Relaxed structures from a DFT study of the aqueous cleavage of the Ge-Si bond of Ge(SiH3)(OH)2-SiH3 (a cluster model of SiGe) by acid hydrolysis with H3O⁺; 3 further explicit waters

They can include metastable forms and fragments. Learned potentials proposed many of the starting structures.

The reactants' complex (1 Ge, 17 H, 6 O and 2 Si atoms, charge +1, singlet), relaxed in B3LYP-D4 in a continuum of water:
26
pbc="F F F"
O 0.72 1.159 0.498
Ge 0.771 -0.759 0.421
O -0.86 -1.152 -0.265
Si 0.721 -1.451 2.723
Si 2.531 -1.209 -1.165
O 0.32 2.086 -1.846
O -0.903 -0.168 -2.849
O -1.165 1.993 1.981
O -2.834 0.005 1.257
H -0.016 1.536 1.125
H -0.932 -0.877 -1.211
H -0.563 -1.017 3.317
H 1.87 -0.822 3.416
H 0.842 -2.928 2.742
H 3.771 -0.562 -0.675
H 2.132 -0.664 -2.483
H 2.695 -2.68 -1.229
H -0.097 1.317 -2.307
H 1.142 2.266 -2.328
H 0.589 1.589 -0.432
H -0.385 -0.684 -3.488
H -1.77 -0.042 -3.268
H -1.858 1.301 1.795
H -0.961 1.916 2.927
H -3.564 0.296 0.689
H -2.197 -0.45 0.653

The products' complex (1 Ge, 17 H, 6 O and 2 Si atoms, charge +1, singlet), relaxed in B3LYP-D4 in a continuum of water:
26
pbc="F F F"
O 0.333 -0.149 -2.529
Ge 0.552 -0.792 -0.856
O -1.103 -0.633 -0.16
Si 1.599 -2.944 -0.656
Si -0.496 -1.177 3.21
O 1.416 0.593 -0.057
O 0.012 2.779 -0.244
O -0.415 2.478 -2.738
O -2.1 1.728 0.723
H 1.057 -0.395 -3.128
H -1.665 -1.414 -0.293
H 0.646 -3.935 -1.203
H 2.851 -2.892 -1.444
H 1.859 -3.165 0.783
H -0.219 -1.489 4.635
H -1.175 -2.333 2.579
H 0.788 -0.913 2.516
H 1.714 0.385 0.845
H 0.193 2.958 -3.323
H -1.361 0.025 3.134
H 0.644 1.997 -0.103
H -0.868 2.46 0.195
H -0.164 2.77 -1.263
H -0.135 1.529 -2.778
H -2.126 1.717 1.694
H -1.838 0.81 0.46

An intermediate (1 Ge, 17 H, 6 O and 2 Si atoms, charge +1, singlet), relaxed in B3LYP-D4 in a continuum of water:
26
pbc="F F F"
O 0.94 -1.972 -0.409
Ge 0.26 -1.762 1.185
O -1.351 -1.097 1.27
Si 1.152 -3.024 3.032
Si 1.466 1.424 1.44
O 0.613 1.945 -2.671
O -2.289 0.214 -0.824
O -0.269 -0.679 -2.371
O -1.373 2.733 -0.943
H 0.473 -1.496 -1.164
H -1.694 -0.608 0.46
H 0.559 -4.369 2.887
H 0.697 -2.295 4.232
H 2.613 -2.99 2.826
H 2.566 1.755 2.37
H 0.191 2.076 1.795
H 1.834 1.598 0.022
H -0.637 2.554 -1.581
H -1.128 -0.432 -1.942
H 1.486 2.024 -2.256
H -2.063 1.186 -0.836
H -3.243 0.145 -0.982
H 0.402 0.984 -2.637
H -0.495 -1.217 -3.147
H -1.946 3.376 -1.388
H 1.236 -0.073 1.631
